Relaxed surfaces of BiMoO4 (Pnna)

Miller indices refer to the conventional cell with roughly a = 5.5 Å, b = 11.7 Å, c = 5.0 Å. A slab's termination, or an adsorbate's site, needn't be the most stable one. Unless it was free, the lattice is the bulk crystal's, which may come from another functional.

A (001) slab (12 Bi, 12 Mo and 48 O atoms, net moment 11.5 μB), relaxed in r2SCAN with the first 44 atoms held:
72
Lattice="5.5793 0 0 0 11.8582 0 0 0 31.7845" pbc="T T F"
O 5.093 4.786 11.756
O 3.276 7.072 11.756
O 0.807 2.408 12.199
O 3.597 2.408 12.222
O 1.983 9.451 12.199
O 4.772 9.451 12.222
O 2.303 4.786 12.665
O 0.486 7.072 12.665
Bi 4.184 5.929 13.306
Mo 2.124 2.965 13.438
Mo 0.666 8.894 13.438
Bi 4.184 0 13.569
O 2.303 1.143 14.21
O 0.486 10.715 14.21
O 0.807 3.522 14.677
O 3.597 3.522 14.653
O 1.983 8.337 14.677
O 4.772 8.337 14.653
O 5.093 1.143 15.12
O 3.276 10.715 15.12
Bi 1.395 0 15.761
Mo 4.913 2.965 15.892
Mo 3.456 8.894 15.892
Bi 1.395 5.929 16.024
O 5.093 4.786 16.665
O 3.276 7.072 16.665
O 0.807 2.408 17.108
O 3.597 2.408 17.131
O 1.983 9.451 17.108
O 4.772 9.451 17.131
O 2.303 4.786 17.574
O 0.486 7.072 17.574
Bi 4.184 5.929 18.215
Mo 2.124 2.965 18.347
Mo 0.666 8.894 18.347
Bi 4.184 0 18.478
O 2.303 1.143 19.119
O 0.486 10.715 19.119
O 0.807 3.522 19.586
O 3.597 3.522 19.562
O 1.983 8.337 19.586
O 4.772 8.337 19.562
O 5.093 1.143 20.029
O 3.276 10.715 20.029
O 2.2 3.176 7.218
Bi 4.358 11.507 8.802
Mo 2.174 2.916 8.891
O 2.22 1.142 9.248
O 3.601 8.506 9.411
O 0.499 10.566 9.473
O 3.603 3.674 9.646
O 0.753 3.719 9.656
O 5.118 1.227 10.029
O 3.317 10.926 10.515
Bi 1.339 11.736 10.941
Mo 4.924 2.908 11.039
Bi 1.366 5.897 11.131
Mo 3.438 8.916 11.062
Mo 4.931 2.987 20.723
Mo 3.445 8.838 20.745
Bi 1.424 11.826 20.653
Bi 1.451 5.807 20.844
O 5.052 4.997 21.269
O 3.251 7.156 21.756
O 2.036 9.649 22.129
O 4.766 9.603 22.138
O 2.29 4.637 22.312
O 4.768 2.577 22.373
O 0.57 7.072 22.536
Mo 0.615 8.845 22.893
Bi 4.011 5.578 22.983
O 0.589 9.105 24.566
